Relaxed structures: CuAl3P2Se2

Biaxial strain was applied to CuAl3P2Se2 in the (001) plane. Positive strain is tensile. Indices refer to the conventional cell of the ordered crystal (P-4m2). The atoms and the rest of the lattice relaxed, so that the only stress is the imposed one.

CuAl3P2Se2 (P-4m2), relaxed in r2SCAN+D3(BJ)-ATM:
{"group": "P-4m2", "cell": {"a": 3.878, "c": 11.081}, "sites": [["Al", "1d", 0, 0, 0.5], ["Al", "2f", 0.5, 0.5, 0.2556], ["Cu", "1a", 0, 0, 0], ["P", "2g", 0, 0.5, 0.3772], ["Se", "2g", 0, 0.5, 0.8733]]}

CuAl3P2Se2 (P-4m2), -1% biaxial strain in the (001) plane, relaxed in r2SCAN:
{"group": "P-4m2", "cell": {"a": 3.853, "c": 11.246}, "sites": [["Al", "1d", 0, 0, 0.5], ["Al", "2f", 0.5, 0.5, 0.2559], ["Cu", "1a", 0, 0, 0], ["P", "2g", 0, 0.5, 0.3775], ["Se", "2g", 0, 0.5, 0.8727]]}

CuAl3P2Se2 (P-4m2), -1% biaxial strain in the (001) plane, relaxed in PBEsol:
{"group": "P-4m2", "cell": {"a": 3.847, "c": 11.179}, "sites": [["Al", "1d", 0, 0, 0.5], ["Al", "2f", 0.5, 0.5, 0.2548], ["Cu", "1a", 0, 0, 0], ["P", "2g", 0, 0.5, 0.3769], ["Se", "2g", 0, 0.5, 0.8755]]}

CuAl3P2Se2 (P-4m2), +1% biaxial strain in the (001) plane, relaxed in r2SCAN:
{"group": "P-4m2", "cell": {"a": 3.931, "c": 11.0}, "sites": [["Al", "1d", 0, 0, 0.5], ["Al", "2f", 0.5, 0.5, 0.2557], ["Cu", "1a", 0, 0, 0], ["P", "2g", 0, 0.5, 0.3772], ["Se", "2g", 0, 0.5, 0.8733]]}

CuAl3P2Se2 (P-4m2), +1% biaxial strain in the (001) plane, relaxed in PBEsol:
{"group": "P-4m2", "cell": {"a": 3.924, "c": 10.922}, "sites": [["Al", "1d", 0, 0, 0.5], ["Al", "2f", 0.5, 0.5, 0.2546], ["Cu", "1a", 0, 0, 0], ["P", "2g", 0, 0.5, 0.3766], ["Se", "2g", 0, 0.5, 0.8762]]}

CuAl3P2Se2 (P-4m2), +2% biaxial strain in the (001) plane, relaxed in r2SCAN:
{"group": "P-4m2", "cell": {"a": 3.97, "c": 10.875}, "sites": [["Al", "1d", 0, 0, 0.5], ["Al", "2f", 0.5, 0.5, 0.2556], ["Cu", "1a", 0, 0, 0], ["P", "2g", 0, 0.5, 0.3771], ["Se", "2g", 0, 0.5, 0.8735]]}

CuAl3P2Se2 (P-4m2), +2% biaxial strain in the (001) plane, relaxed in PBEsol:
{"group": "P-4m2", "cell": {"a": 3.963, "c": 10.79}, "sites": [["Al", "1d", 0, 0, 0.5], ["Al", "2f", 0.5, 0.5, 0.2545], ["Cu", "1a", 0, 0, 0], ["P", "2g", 0, 0.5, 0.3765], ["Se", "2g", 0, 0.5, 0.8765]]}

CuAl3P2Se2 (P-4m2), +2% biaxial strain in the (001) plane, relaxed in r2SCAN+D3(BJ)-ATM:
{"group": "P-4m2", "cell": {"a": 3.956, "c": 10.827}, "sites": [["Al", "1d", 0, 0, 0.5], ["Al", "2f", 0.5, 0.5, 0.2554], ["Cu", "1a", 0, 0, 0], ["P", "2g", 0, 0.5, 0.377], ["Se", "2g", 0, 0.5, 0.8738]]}

CuAl3P2Se2 (P-4m2), +2% biaxial strain in the (001) plane, other dimensions held, relaxed in r2SCAN:
{"group": "P-4m2", "cell": {"a": 3.97, "c": 11.124}, "sites": [["Al", "1d", 0, 0, 0.5], ["Al", "2f", 0.5, 0.5, 0.2562], ["Cu", "1a", 0, 0, 0], ["P", "2g", 0, 0.5, 0.3775], ["Se", "2g", 0, 0.5, 0.8724]]}

CuAl3P2Se2 (P-4m2), +2% biaxial strain in the (001) plane, other dimensions held, relaxed in PBEsol:
{"group": "P-4m2", "cell": {"a": 3.963, "c": 11.051}, "sites": [["Al", "1d", 0, 0, 0.5], ["Al", "2f", 0.5, 0.5, 0.2549], ["Cu", "1a", 0, 0, 0], ["P", "2g", 0, 0.5, 0.3768], ["Se", "2g", 0, 0.5, 0.8756]]}
